Relaxed structures: amorphous SiO2/HfO2 with an oxide layer of 50% Ho and 50% In

Each slab has the added oxide between SiO2 below and HfO2 above. Learned potentials melted, quenched and relaxed it. DFT then relaxed only its middle, for up to 12 steps.

A slab (Hf24Ho4In4O108Si24), relaxed in r2SCAN:
164
Lattice="10.5 0 0 0 10.5 0 0 0 29" pbc="T T F"
O 5.884 4.93 5.311
O 6.747 2.186 5.397
O 7.482 9.965 5.464
O 4.007 6.961 5.596
O 6.456 7.503 5.609
O 4.28 2.982 5.76
O 2.08 8.963 5.804
O 2.395 1.121 5.879
O 1.597 6.34 5.933
Si 5.82 3.424 5.967
O 1.711 3.65 5.963
Si 5.43 6.338 6.039
Si 7.099 0.85 6.264
Si 2.645 7.499 6.285
O 8.898 7.745 6.322
Si 7.484 8.54 6.275
Si 2.865 2.581 6.4
O 9.919 5.189 6.383
Si 1.023 4.974 6.574
Si 1.762 10.338 6.634
O 0.201 0.15 6.964
O 5.765 0.5 7.164
Si 9.241 6.435 7.212
O 8.332 1.097 7.284
O 6.34 3.605 7.508
O 5.428 6.012 7.654
O 7.07 8.876 7.823
O 7.943 5.783 7.904
O 2.886 7.628 7.89
O 3.097 2.569 8
Si 9.657 0.679 8.094
O 2.472 10.2 8.078
O 1.308 4.886 8.177
Si 6.574 5.019 8.291
O 10.321 6.966 8.333
Si 6.027 9.979 8.414
Si 3.154 8.936 8.812
O 10.076 2.051 8.888
O 4.735 9.194 8.942
O 9.393 10.018 9.241
Si 0.611 5.878 9.251
Si 3.201 2.568 9.598
O 6.427 0.309 9.777
O 6.542 4.777 9.84
O 3.937 1.175 10.036
O 9.857 5.109 9.96
O 4.005 3.787 10.238
O 1.739 2.597 10.282
O 1.698 6.347 10.3
O 2.663 8.903 10.342
Si 0.228 2.11 10.423
Si 5.249 0.706 10.838
Si 9.661 9.881 10.869
In 3.402 5.565 11.028
O 7.026 7.126 10.969
O 0.188 0.637 11.095
Si 6.771 5.572 11.232
O 10.291 8.391 11.284
Si 9.575 4.702 11.479
O 10.095 3.152 11.564
O 4.842 9.791 11.709
Si 3.415 8.902 11.759
O 8.036 4.8 11.93
O 8.415 10.082 11.889
O 5.574 1.722 12.029
O 5.417 5.234 12.051
O 3.619 7.388 12.24
O 10.421 5.78 12.413
In 7.126 8.494 12.461
Si 10.238 7.433 12.613
O 3.142 4.807 12.944
O 2.642 9.759 12.909
Hf 4.808 3.389 13.111
O 8.921 7.703 13.504
O 5.795 7.485 13.749
O 0.969 7.795 13.671
O 3.329 2.3 13.795
O 0.151 10.268 13.856
Ho 4.747 0.485 13.984
Si 1.456 9.373 14.015
O 6.826 9.973 14.049
Hf 4.182 6.34 14.128
Ho 1.493 4.056 14.247
Hf 8.763 0.074 14.46
O 5.817 2.267 14.574
O 5.273 4.715 14.642
O 8.875 1.802 15.286
O 10.242 4.852 15.382
O 2.626 5.499 15.362
O 2.192 9.383 15.401
Ho 6.543 8.219 15.597
O 1.089 2.598 15.728
Ho 9.923 7.056 15.742
O 7.913 6.468 15.935
O 4.196 7.42 15.91
O 8.754 9.213 15.915
O 4.76 10.108 15.997
Hf 5.853 3.489 16.22
Hf 9.688 3.201 16.49
O 7.631 3.897 16.89
In 2.569 2.254 17.098
O 4.71 1.941 17.222
Hf 3.152 8.98 17.175
O 6.933 0.485 17.313
O 4.876 4.83 17.285
Hf 3.202 5.869 17.277
O 1.565 7.556 17.342
Si 5.345 0.387 17.358
O 2.191 0.33 17.668
O 6.757 7.795 17.682
O 2.17 4.174 17.823
Hf 7.921 5.842 17.876
O 9.434 7.247 18.022
In 8.186 9.463 18.064
O 10.402 2.175 18.168
O 9.624 4.643 18.221
O 4.692 9.833 18.417
O 3.885 7.386 18.482
O 10.002 9.664 18.91
Hf 0.871 0.6 19.204
Hf 0.588 7.757 19.159
Hf 0.728 4.042 19.255
Hf 5.675 7.855 19.343
O 6.896 6.12 19.599
O 1.441 5.927 19.66
O 1.848 9.277 19.687
O 1.822 2.362 19.775
O 7.048 9.269 19.793
O 0.531 0.65 21.37
O 5.782 0.647 21.372
O 0.527 4.137 21.38
O 5.778 4.137 21.374
O 0.529 7.636 21.369
O 5.78 7.637 21.367
O 3.055 0.64 21.561
O 8.306 0.644 21.568
O 3.052 4.136 21.574
O 8.303 4.14 21.577
O 3.051 7.634 21.558
O 8.303 7.642 21.565
Hf 1.94 9.388 21.847
Hf 1.936 2.387 21.86
Hf 7.187 2.391 21.862
Hf 1.935 5.884 21.859
Hf 7.188 5.89 21.856
Hf 7.19 9.392 21.855
Hf 4.52 7.635 22.946
Hf 4.521 0.637 22.951
Hf 9.775 0.641 22.954
Hf 4.523 4.135 22.957
Hf 9.771 4.139 22.963
Hf 9.771 7.64 22.952
O 0.563 2.387 23.334
O 5.811 2.389 23.331
O 0.562 5.892 23.331
O 5.811 5.889 23.323
O 0.563 9.392 23.314
O 5.811 9.388 23.319
O 3.372 2.383 23.386
O 8.624 2.39 23.39
O 3.373 5.89 23.383
O 8.622 5.895 23.385
O 3.373 9.385 23.372
O 8.624 9.391 23.383

A slab (Hf24Ho4In4O108Si24), relaxed in r2SCAN:
164
Lattice="10.5 0 0 0 10.5 0 0 0 29" pbc="T T F"
O 0.84 8.941 5.105
O 9.098 7.178 5.347
O 5.346 7.885 5.424
O 3.725 9.862 5.368
O 8.989 4.465 5.609
O 6.382 10.398 5.559
O 1.665 0.791 5.672
O 8.192 1.866 5.764
O 2.261 3.598 5.836
O 4.191 5.452 5.8
O 6.791 5.821 5.825
Si 2.143 9.735 5.809
Si 9.937 8.491 5.884
Si 5.168 9.394 5.992
O 8.937 9.77 5.973
Si 8.383 5.905 6.094
Si 5.375 6.476 6.223
Si 7.77 0.373 6.273
Si 1.586 2.216 6.434
Si 9.028 3.075 6.461
O 0.037 2.566 6.64
Si 2.922 4.879 6.628
O 1.899 6.135 6.867
O 2.336 8.826 7.17
O 10.449 7.977 7.338
Si 1.474 7.513 7.647
O 5.347 9.317 7.62
O 5.373 2.251 7.663
O 8.534 5.994 7.719
O 2.355 1.893 7.82
O 5.153 6.781 7.82
O 7.542 0.557 7.868
O 8.458 3.424 7.959
O 3.437 4.273 8.059
Si 6.588 1.759 8.441
Si 5.214 8.133 8.735
Si 8.52 4.809 8.829
Si 2.932 2.97 8.874
O 1.449 7.098 9.174
O 6.721 8.161 9.538
O 9.915 4.754 9.579
O 3.926 8.359 9.658
O 7.263 4.856 9.799
O 1.808 3.717 9.887
O 3.572 1.977 10.028
O 6.841 2.241 9.953
O 9.567 7.655 10.351
Si 0.546 4.369 10.646
Si 0.663 7.281 10.569
Si 7.976 8.186 10.618
Si 6.62 3.685 10.732
O 5.13 4.146 11.082
Si 3.289 8.654 11.137
O 8.238 9.676 11.202
O 0.892 5.83 11.323
O 1.666 8.377 11.281
Si 2.975 1.253 11.365
O 1.364 1.194 11.502
O 3.556 10.232 11.479
O 10.486 3.364 11.775
O 7.462 7.278 11.859
O 7.485 3.55 12.088
O 4.139 7.694 12.09
Si 0.281 1.926 12.506
O 9.463 0.985 12.636
O 3.553 2.047 12.68
Si 8.261 10.395 12.668
Ho 4.027 4.2 12.778
O 6.797 0.456 12.971
Si 7.068 3.803 13.638
Hf 8.055 7.013 13.677
O 0.927 2.226 13.94
O 5.559 3.209 13.898
O 6.942 5.399 13.899
O 9.776 6.262 13.92
In 4.953 7.819 13.89
O 8.569 9.255 13.905
Ho 5.064 0.978 14.035
O 3.98 5.976 14.253
O 8.154 3.081 14.543
O 3.908 9.472 14.626
O 6.67 7.884 15.055
O 2.188 4.692 15.619
Si 3.094 6.04 15.607
O 1.978 7.293 15.572
Ho 1.977 2.407 15.727
Ho 0.122 5.788 15.711
O 6.585 0.3 15.766
O 3.968 1.588 15.929
Hf 7.915 9.339 15.935
Hf 2.613 9.211 16.113
O 1.425 0.281 16.246
In 8.324 2.163 16.261
O 10.053 3.678 16.521
O 9.229 0.313 16.611
O 9.55 7.591 16.651
O 4 6.439 16.868
In 5.212 0.76 17.387
O 4.142 9.274 17.456
O 6.831 2.154 17.774
O 6.877 8.904 17.785
O 6.487 5.965 17.912
Hf 0.315 0.387 18.033
O 1.507 2.286 17.994
Hf 5.265 7.482 18.046
O 1.454 9.004 18.006
O 0.865 5.705 18.126
Hf 10.494 3.728 18.451
Hf 10.414 7.632 18.492
O 9.531 1.881 18.837
O 9.573 9.518 18.963
O 3.99 0.834 19.176
O 8.746 4.243 19.181
O 3.557 4.094 19.275
O 3.72 7.348 19.42
Hf 2.744 2.327 19.65
Hf 7.651 2.342 19.57
Hf 2.454 5.738 19.604
Hf 7.395 5.662 19.581
O 8.798 7.178 19.553
Hf 7.737 9.084 19.614
In 2.871 9.363 19.598
O 6.895 0.437 20.022
O 1.382 0.501 19.976
O 6.316 7.551 20.046
O 1.18 3.942 20.138
O 1.171 7.362 20.147
O 6.443 3.9 20.151
O 2.439 2.199 21.74
O 7.688 2.21 21.732
O 2.441 5.705 21.738
O 7.691 5.696 21.731
O 2.437 9.201 21.739
O 7.685 9.198 21.731
O 5.161 2.203 21.926
O 10.414 2.203 21.926
O 5.164 5.702 21.924
O 10.417 5.704 21.931
O 5.16 9.203 21.927
O 10.411 9.203 21.925
Hf 1.031 0.453 22.222
Hf 6.277 0.453 22.215
Hf 1.033 3.953 22.222
Hf 6.285 3.953 22.217
Hf 1.033 7.454 22.224
Hf 6.28 7.453 22.214
Hf 3.699 2.201 23.322
Hf 8.946 2.202 23.316
Hf 3.701 5.701 23.32
Hf 8.946 5.7 23.318
Hf 3.696 9.201 23.323
Hf 8.944 9.201 23.315
O 2.405 0.451 23.694
O 4.847 0.452 23.747
O 7.654 0.454 23.68
O 10.094 0.452 23.744
O 2.41 3.954 23.692
O 4.852 3.952 23.744
O 7.657 3.954 23.693
O 10.098 3.951 23.746
O 7.655 7.45 23.683
O 2.407 7.454 23.695
O 4.85 7.451 23.743
O 10.096 7.454 23.747

A slab (Hf24Ho4In4O108Si24), relaxed in r2SCAN:
164
Lattice="10.5 0 0 0 10.5 0 0 0 28" pbc="T T F"
O 9.739 0.756 5.228
O 1.187 9.284 5.357
O 8.251 6.157 5.639
O 9.006 8.667 5.556
O 8.738 3.546 5.655
Si 10.173 9.781 5.814
O 2.245 6.961 6.014
O 3.973 8.956 5.957
O 6.047 0.08 6.073
Si 9.345 2.083 6.138
O 5.645 2.652 6.164
O 3.972 4.904 6.164
O 6.487 8.022 6.226
Si 2.411 8.58 6.229
Si 8.047 7.609 6.353
Si 8.325 4.835 6.576
Si 5.438 9.182 6.632
O 3.032 2.526 6.682
O 0.265 2.458 6.804
Si 4.377 3.445 6.796
Si 6.451 1.424 6.876
Si 2.793 5.747 6.943
O 8.058 1.578 6.999
Si 1.647 2.975 7.437
O 1.712 4.614 7.415
O 6.914 4.845 7.423
O 10.213 9.863 7.435
O 9.506 5.06 7.689
O 2.159 9.079 7.765
O 8.411 7.379 7.962
O 3.34 6.514 8.255
O 5.422 9.258 8.275
O 5.941 1.275 8.409
O 4.755 3.789 8.356
O 0.404 7.352 8.358
Si 0.667 8.96 8.379
Si 9.608 6.411 8.587
Si 6.05 4.673 8.804
O 1.731 2.239 8.866
Si 5.797 10.437 9.376
O 5.636 6.088 9.45
O 7.041 3.833 9.717
Si 4.056 6.376 9.681
O 0.586 9.443 9.895
O 9.271 6.03 10.124
O 7.017 9.773 10.247
O 3.464 5.102 10.441
Si 1.924 2.434 10.455
O 4.853 0.465 10.609
O 3.823 7.65 10.649
O 3.484 2.533 10.809
O 1.29 3.818 11.054
O 1.308 1.119 11.165
O 8.585 2.378 11.2
Si 7.341 3.357 11.207
Si 1.01 10.047 11.31
Si 8.524 6.197 11.547
Si 4.64 1.76 11.605
Si 2.393 4.89 11.636
O 7.687 7.567 11.56
Si 6.981 9.052 11.728
O 5.97 2.7 11.809
O 1.808 6.435 11.849
O 2.288 9.224 11.946
O 7.58 4.851 11.999
Si 2.864 7.673 11.96
O 10.339 9.851 12.385
O 5.58 8.903 12.481
In 9.096 1.181 12.747
O 9.645 6.123 12.71
O 7.794 9.991 12.813
O 3.126 4.369 12.941
O 4.157 1.397 13.119
O 3.493 7.606 13.459
Ho 4.178 9.82 13.816
O 0.364 1.436 13.994
O 8.227 2.663 14.04
Si 9.587 6.555 14.279
Ho 7.417 4.535 14.434
In 0.43 9.816 14.445
O 8.088 7.151 14.486
O 0.325 7.564 14.562
Ho 3.643 3.497 14.731
In 7.461 9.106 14.768
In 2.332 7.066 15.089
O 9.471 5.145 15.159
O 2.31 9.455 15.22
O 5.461 4.531 15.261
O 5.674 9.945 15.302
O 9.11 10.257 15.334
O 2.172 5.014 15.378
Ho 9.845 2.526 15.475
O 7.986 3.479 16.783
O 3.858 1.065 16.9
O 3.739 6.409 16.923
O 0.346 1.073 16.961
O 7.446 8.857 17.05
O 7.398 0.912 17.142
O 0.372 3.71 17.129
O 3.743 3.759 17.101
O 7.299 5.999 17.083
O 0.402 6.287 17.147
O 0.401 9.052 17.176
O 3.881 9.066 17.239
Hf 5.424 5.146 17.27
Hf 2.176 10.248 17.337
Hf 5.608 10.326 17.35
Hf 9.168 5.117 17.423
Hf 9.126 10.274 17.45
Hf 2.043 5.059 17.457
Hf 7.441 2.426 18.528
Hf 3.877 2.366 18.58
Hf 7.322 7.594 18.614
Hf 0.419 2.366 18.677
Hf 0.37 7.684 18.658
Hf 3.839 7.694 18.663
O 2.148 1.24 18.797
O 5.603 1.33 18.801
O 5.735 3.846 18.839
O 5.524 6.552 18.787
O 9.172 1.297 18.872
O 2.148 6.535 18.916
O 9.089 6.566 18.859
O 2.104 3.774 19.097
O 9.123 3.853 19.083
O 9.108 9.049 19.091
O 2.116 9.08 19.073
O 5.709 9.08 19.051
O 0.368 2.679 20.741
O 3.893 2.68 20.743
O 7.381 2.677 20.747
O 0.383 7.93 20.739
O 3.903 7.931 20.736
O 7.393 7.929 20.741
O 0.385 5.205 20.939
O 3.891 5.206 20.94
O 7.387 5.208 20.945
O 0.384 10.457 20.932
O 3.888 10.459 20.93
O 7.387 10.459 20.939
Hf 2.136 4.099 21.223
Hf 5.638 4.093 21.232
Hf 9.133 4.093 21.23
Hf 2.137 9.348 21.216
Hf 5.639 9.344 21.22
Hf 9.135 9.344 21.223
Hf 0.38 1.431 22.324
Hf 3.885 1.429 22.325
Hf 7.383 1.431 22.332
Hf 0.389 6.682 22.325
Hf 3.894 6.684 22.324
Hf 7.391 6.684 22.331
O 2.134 0.289 22.742
O 5.63 0.284 22.747
O 9.136 0.284 22.749
O 2.127 2.729 22.691
O 5.633 2.727 22.709
O 9.126 2.728 22.707
O 2.14 5.543 22.748
O 2.144 7.982 22.688
O 5.644 7.981 22.7
O 9.139 7.98 22.702
O 5.638 5.539 22.756
O 9.142 5.537 22.753

A slab (Hf24Ho4In4O108Si24), relaxed in r2SCAN:
164
Lattice="10.5 0 0 0 10.5 0 0 0 29" pbc="T T F"
O 8.508 2.124 5.404
O 8 7.351 5.415
O 0.157 7.94 5.372
O 2.84 7.321 5.455
O 0.565 1.267 5.559
O 5.884 2.443 5.644
O 5.411 6.386 5.619
O 2.162 9.77 5.569
O 3.276 1.653 5.775
O 7.429 4.682 5.773
O 9.048 9.944 5.77
Si 9.534 1 6.037
Si 1.643 8.293 5.952
Si 9.2 8.319 6.021
Si 7.337 3.072 6.078
Si 6.974 6.236 6.091
Si 1.981 0.748 6.184
Si 3.934 6.487 6.314
O 3.195 5.057 6.539
Si 4.66 1.943 6.594
O 4.979 0.571 7.409
O 1.437 8.235 7.548
O 9.583 1.3 7.641
O 9.196 7.953 7.624
O 7.467 2.858 7.686
O 4.41 3.12 7.683
O 7.012 6.582 7.692
O 1.915 0.639 7.83
Si 3.121 4.091 7.827
O 4.149 7.168 7.755
O 1.792 3.168 7.959
O 7.395 0.229 8.256
Si 8.22 1.629 8.444
Si 5.835 0.018 8.662
Si 8.152 7.243 8.652
O 5.635 8.942 8.671
Si 1.863 1.843 8.921
Si 4.361 8.083 9.067
Si 1.608 8.609 9.102
O 3.084 4.989 9.179
O 8.919 5.841 9.268
O 3.131 9.14 9.284
O 0.486 9.579 9.844
O 0.559 2.063 9.855
O 1.605 7.202 9.884
O 7.815 8.168 9.881
O 3.075 1.578 9.954
O 8.423 1.911 9.976
O 5.764 0.594 10.176
Si 2.119 5.715 10.261
O 0.709 4.959 10.381
O 4.587 7.328 10.476
Si 9.636 5.257 10.588
Si 9.759 2.259 10.77
O 9.358 3.753 11.308
Si 0.407 10.143 11.382
Si 3.015 1.13 11.518
O 2.913 5.765 11.659
Si 5.96 0.382 11.806
O 9.97 0.989 11.812
O 9.167 6.258 11.792
O 1.924 10.435 11.775
In 7.882 8.066 11.852
Si 4.021 6.94 11.976
O 4.372 0.62 12.227
O 10.188 8.981 12.286
O 6.419 9.391 12.3
O 2.46 2.37 12.381
O 6.975 1.395 12.538
O 5.337 6.253 12.713
O 3.369 8.046 12.909
Ho 8.965 5.441 13.785
O 8.578 7.875 13.926
Si 9.953 8.788 13.93
Ho 8.438 1.494 14.061
Hf 2.87 2.169 14.278
O 9.381 3.411 14.343
Si 5.453 6.089 14.343
O 4.774 2.353 14.536
O 9.653 10.252 14.54
O 6.987 5.503 14.586
O 0.691 8.182 14.753
Ho 3.225 8.752 14.937
O 2.038 0.45 14.954
O 1.876 3.692 14.967
O 4.402 5.081 15.002
O 5.213 7.57 14.984
O 4.794 10.199 15.573
O 9.992 5.664 15.688
Ho 6.683 8.974 15.745
O 7.272 0.93 15.883
Hf 0.136 3.622 16.005
Hf 5.261 1.526 16.218
Hf 0.612 10.417 16.336
O 9.932 1.667 16.395
O 2.281 6.365 16.465
Hf 3.334 4.734 16.631
In 7.6 5.214 16.678
Hf 0.512 7.172 16.837
O 6.57 3.397 16.933
O 7.136 7.167 16.907
O 1.978 8.88 16.914
O 3.622 2.563 16.976
O 9.807 8.925 17.002
O 9.072 3.776 17.386
O 1.574 3.849 17.499
Hf 8.057 1.86 17.666
O 5.883 9.108 17.724
O 4.784 5.346 18.007
O 1.332 0.69 18.069
O 5.986 1.575 18.271
O 10.207 6.111 18.35
Hf 6.039 7.161 18.643
Hf 2.351 2.313 18.709
O 8.052 0.238 18.77
Hf 5.852 3.757 18.941
O 7.248 5.408 18.9
In 2.483 9.326 18.979
O 3.816 0.432 19.076
In 9.3 9.123 19.07
Hf 9.544 4.49 19.222
Hf 5.695 10.293 19.256
O 7.798 2.996 19.503
O 4.366 8.203 19.541
O 0.688 8.391 19.525
O 0.506 3.063 19.592
O 4.067 3.07 19.607
O 7.504 8.137 19.625
O 2.378 4.27 21.229
O 5.876 4.276 21.227
O 9.377 4.271 21.224
O 2.379 9.518 21.228
O 5.877 9.525 21.224
O 9.374 9.521 21.225
O 2.376 1.741 21.421
O 5.876 1.748 21.419
O 9.377 1.744 21.421
O 2.376 6.991 21.422
O 5.876 6.998 21.425
O 9.377 6.993 21.416
Hf 0.628 2.858 21.71
Hf 4.126 2.861 21.71
Hf 7.627 2.862 21.707
Hf 0.627 8.107 21.707
Hf 4.125 8.11 21.712
Hf 7.627 8.112 21.708
Hf 2.376 0.271 22.812
Hf 5.876 0.275 22.809
Hf 9.375 0.273 22.81
Hf 2.376 5.521 22.814
Hf 5.876 5.525 22.813
Hf 9.376 5.524 22.808
O 0.626 1.419 23.239
O 4.125 1.421 23.236
O 7.625 1.422 23.234
O 0.626 4.228 23.181
O 4.127 4.229 23.185
O 7.627 4.23 23.181
O 0.623 6.67 23.236
O 4.124 6.671 23.24
O 7.629 6.672 23.235
O 0.625 9.477 23.179
O 4.128 9.479 23.185
O 7.626 9.48 23.183

A slab (Hf24Ho4In4O108Si24), relaxed in r2SCAN:
164
Lattice="10.5 0 0 0 10.5 0 0 0 29" pbc="T T F"
O 2.934 7.616 5.056
O 2.021 5.082 5.21
O 2.283 10.496 5.424
O 10.009 3.853 5.575
O 4.697 5.555 5.614
Si 3.159 6.142 5.74
O 1.854 2.555 5.83
O 7.084 4.106 5.831
Si 2.674 8.983 5.938
Si 1.091 3.98 6.008
O 6.705 0.15 6.189
Si 2.622 1.268 6.408
O 4.266 1.364 6.396
Si 8.585 3.684 6.421
O 9.384 10.019 6.385
Si 6.032 5.204 6.504
O 4.204 9.258 6.516
Si 5.177 0.056 6.795
O 8.49 2.088 6.765
O 6.965 6.523 6.758
O 1.292 8.655 6.77
Si 8.154 0.487 6.916
O 9.471 7.399 6.988
Si 10.236 8.835 7.181
O 2.877 6.383 7.327
O 1.141 4.42 7.574
O 8.774 4.814 7.602
Si 8.352 6.4 7.62
O 2.164 1.002 7.968
O 5.543 4.683 7.978
Si 2.068 5.465 8.391
O 5.476 10.496 8.358
O 8.065 0.122 8.494
O 10.206 9.215 8.761
O 8.013 6.781 9.132
O 3.186 4.616 9.226
O 3.247 9.46 9.294
Si 2.613 0.455 9.437
Si 4.785 4.891 9.413
O 1.102 6.253 9.425
Si 9.028 10 9.608
Si 4.747 10.086 9.71
O 4.883 6.428 9.941
O 4.017 1.024 10.177
O 5.549 8.92 10.427
O 1.524 0.649 10.539
O 9.518 0.736 10.503
O 5.339 3.872 10.54
Si 8.267 7.309 10.621
O 8.408 8.902 10.607
In 7.075 2.835 10.991
Si 0.634 6.271 10.987
O 6.782 0.812 11.086
O 8.88 3.682 11.129
Si 5.389 7.463 11.073
O 9.544 6.585 11.259
Si 0.271 0.743 11.521
O 6.939 6.934 11.492
O 0.765 4.765 11.595
O 1.397 7.509 11.673
Si 10.142 3.656 12.138
O 0.38 2.192 12.205
O 4.755 7.481 12.522
O 0.19 9.92 12.454
Si 6.557 0.731 12.721
Ho 3.918 3.128 12.682
O 6.089 2.397 12.901
Si 1.181 8.6 12.888
O 5.568 10.039 13.089
O 2.55 9.278 13.297
O 4.63 4.981 13.647
O 7.886 0.814 13.666
O 9.745 3.964 13.669
Hf 6.269 6.729 13.78
O 3.808 1.589 14.016
O 0.194 7.937 14.001
O 2.309 3.955 14.082
O 7.402 5.12 14.069
In 9.297 6.119 14.232
O 7.997 7.801 14.182
O 2.621 6.67 14.434
Hf 4.249 9.125 14.397
Si 3.258 5.21 14.56
Ho 7.328 3.076 14.793
Ho 9.133 9.848 14.759
O 0.49 0.982 15.166
O 5.276 7.584 15.17
Si 4.436 1.488 15.499
Ho 0.533 3.273 15.571
O 5.042 0.009 15.671
O 0.056 5.457 15.694
O 5.489 2.668 15.921
In 1.284 7.167 15.944
O 2.841 9.131 16.031
O 8.831 2.405 16.098
O 3.626 4.944 16.121
O 0.067 8.925 16.407
Hf 1.428 0.013 16.547
O 3.111 1.576 16.498
O 8.3 10.163 16.803
O 7.111 4.947 16.971
Hf 5.149 5.005 17.311
O 1.527 3.256 17.822
O 2.071 7.3 17.828
Hf 8.647 1.518 17.914
O 10.412 0.626 17.95
O 9.98 6.785 17.951
Hf 9.145 8.669 17.951
O 4.887 6.758 18.147
In 3.596 8.75 18.064
O 9.361 3.571 18.311
Hf 3.19 2.201 18.432
Hf 8.501 5.402 18.39
O 2.357 0.12 18.458
O 7.617 7.503 18.6
O 4.688 3.754 18.779
O 5.35 9.392 19.108
O 7.484 0.686 19.392
Hf 1.104 6.974 19.532
O 10.4 8.881 19.492
Hf 0.55 3.694 19.61
Hf 5.88 7.509 19.71
O 2.074 5.228 19.814
Hf 0.563 0.281 19.875
O 7.294 4.897 19.946
O 4.418 1.585 20.016
O 1.891 2.032 19.998
O 2.826 8.298 20.031
O 9.923 5.4 20.111
O 9.844 1.908 20.176
Hf 5.827 0.285 20.672
Hf 5.679 3.924 20.751
O 4.882 5.919 20.889
O 7.31 7.203 21.23
O 6.69 2.32 21.348
O 5.271 8.593 21.488
O 1.744 10.401 21.487
O 1.379 3.757 21.612
O 1.598 7.017 21.627
O 9.755 10.376 21.611
Hf 2.955 1.765 21.749
Hf 8.561 1.622 21.901
O 4.003 3.583 21.902
Hf 2.898 5.378 21.927
Hf 8.594 5.445 21.867
O 9.64 7.235 21.865
Hf 3.186 8.802 21.936
O 9.249 3.541 22.106
O 4.182 0.226 22.174
O 7.254 0.038 22.27
Hf 8.257 8.745 22.272
O 6.685 4.957 22.646
Hf 5.811 6.821 22.725
O 3.816 6.968 22.987
Hf 0.562 10.475 23.2
Hf 0.386 3.59 23.306
Hf 0.501 7.128 23.326
O 1.774 1.806 23.412
O 9.77 1.625 23.594
O 1.767 5.232 23.635
O 9.791 5.415 23.647
O 1.855 8.853 23.566
O 7.087 7.948 23.677
O 9.828 8.885 23.75

A slab (Hf24Ho4In4O108Si24), relaxed in r2SCAN:
164
Lattice="10.5 0 0 0 10.5 0 0 0 29" pbc="T T F"
O 0.076 7.246 5.082
O 2.615 6.814 5.258
O 7.717 6.801 5.611
O 5.443 2.107 5.749
O 3.907 4.44 5.662
O 1.752 9.341 5.724
O 6.523 4.466 5.8
Si 1.427 7.761 5.833
O 3.986 0.092 5.908
O 5.176 6.732 5.9
Si 9.23 7.217 6.011
Si 3.738 6.014 6.09
O 6.92 10.473 6.094
Si 5.208 3.607 6.226
O 9.103 8.836 6.197
Si 5.449 0.635 6.428
Si 6.545 5.991 6.367
Si 2.524 10.424 6.655
O 1.488 1.186 6.881
Si 8.323 10.082 6.865
O 9.348 0.839 7.067
O 10.342 3.313 7.096
O 9.539 5.99 7.055
O 1.266 7.563 7.45
Si 0.108 1.765 7.576
O 3.376 6.123 7.675
O 5.057 3.62 7.842
Si 10.142 4.735 7.876
O 5.37 0.556 8.047
O 6.45 5.825 8.018
O 2.964 9.984 8.174
O 7.96 9.428 8.291
Si 2.001 6.512 8.446
O 1.083 5.178 8.486
Si 5.653 4.68 8.905
Si 4.172 0.146 9.053
O 0.167 1.721 9.168
O 9.225 4.804 9.218
Si 8.38 9.068 9.822
O 3.904 1.528 9.868
O 2.272 7.102 9.887
O 8.751 7.475 9.874
O 6.077 3.283 10.023
O 4.953 5.486 10.087
O 4.633 9.51 10.095
Si 9.135 5.963 10.408
O 9.453 10.211 10.353
Si 9.882 1.285 10.515
Si 5.054 2.235 10.784
O 8.59 2.267 10.771
O 7.14 9.204 10.853
O 7.919 5.105 11.216
O 10.397 6.124 11.348
Si 5.698 9.721 11.277
In 1.927 5.959 11.483
O 5.779 0.866 11.563
O 0.45 1.65 11.687
Si 8.308 3.55 11.765
O 4.482 3.006 12.064
Ho 5.598 4.958 12.085
O 1.84 4.053 12.278
O 3.734 6.575 12.526
Si 0.612 3.004 12.598
O 9.682 3.768 12.576
O 5.22 8.899 12.588
O 7.084 3.312 12.775
Si 4.076 7.965 13.303
O 2.827 8.893 13.72
Ho 5.561 1.684 13.837
O 6.659 5.974 13.828
O 0.922 2.657 14.114
O 3.62 0.948 14.266
O 5.054 3.61 14.548
Ho 2.869 3.729 14.468
O 4.685 7.463 14.773
Si 2.725 10.207 14.803
O 1.219 0.086 15.07
O 7.514 2.128 15.12
In 7.138 4.18 15.067
O 2.041 5.819 15.055
Si 6.164 6.785 15.151
In 0.044 5.867 15.584
O 9.92 7.754 15.634
O 7.133 7.928 15.655
O 6.048 0.145 15.833
O 9.021 4.567 15.937
Ho 0.303 1.724 16.012
O 8.835 0.099 16.057
Si 7.437 0.924 16.169
O 5.879 5.586 16.224
In 2.902 7.393 16.185
O 3.282 9.486 16.204
O 2.039 3.254 16.337
Hf 8.656 8.673 16.696
O 1.546 8.044 17.635
O 3.63 6.108 17.738
O 7.195 1.103 17.765
O 10.493 3.083 17.828
O 7.28 3.614 17.836
O 0.391 5.68 17.776
O 0.688 0.535 17.875
O 3.8 0.899 17.948
Hf 5.503 10.256 17.895
O 4.052 3.664 18.026
Hf 2.103 4.353 17.982
O 7.562 6.081 18.053
Hf 9.074 4.585 18.228
Hf 5.682 4.851 18.222
O 6.937 8.832 18.233
Hf 2.298 9.904 18.313
O 9.367 8.235 18.603
O 4.234 8.846 18.566
Hf 0.518 7.229 19.305
Hf 0.265 1.821 19.442
Hf 7.624 7.392 19.447
Hf 3.922 2.196 19.492
Hf 7.386 2.172 19.513
O 2.038 3.128 19.515
Hf 3.63 7.226 19.503
O 5.645 0.707 19.811
O 9.032 3.325 19.794
O 5.699 3.361 19.809
O 2.085 5.866 19.85
O 5.572 6.277 19.772
O 9.073 0.773 19.942
O 9.258 6.03 19.913
O 2.022 8.523 19.925
O 2.158 0.686 19.969
O 0.377 1.877 21.581
O 3.868 1.877 21.581
O 7.374 1.872 21.579
O 0.38 7.124 21.562
O 3.863 7.125 21.564
O 7.373 7.119 21.56
O 0.375 4.595 21.774
O 3.875 4.596 21.774
O 7.375 4.59 21.765
O 0.378 9.849 21.764
O 3.873 9.849 21.764
O 7.375 9.845 21.758
Hf 5.626 5.707 22.048
Hf 9.125 5.706 22.048
Hf 2.125 0.468 22.062
Hf 5.626 0.462 22.056
Hf 9.127 0.462 22.057
Hf 2.125 5.712 22.053
Hf 0.377 8.372 23.149
Hf 3.873 8.374 23.149
Hf 7.376 8.371 23.144
Hf 0.375 3.125 23.169
Hf 3.875 3.126 23.168
Hf 7.375 3.123 23.165
O 2.124 1.83 23.544
O 5.625 1.827 23.534
O 9.125 1.825 23.537
O 2.124 7.08 23.527
O 5.623 7.078 23.515
O 9.126 7.075 23.516
O 2.125 4.274 23.587
O 5.628 4.272 23.587
O 9.122 4.27 23.586
O 2.125 9.522 23.581
O 5.627 9.518 23.576
O 9.124 9.515 23.574
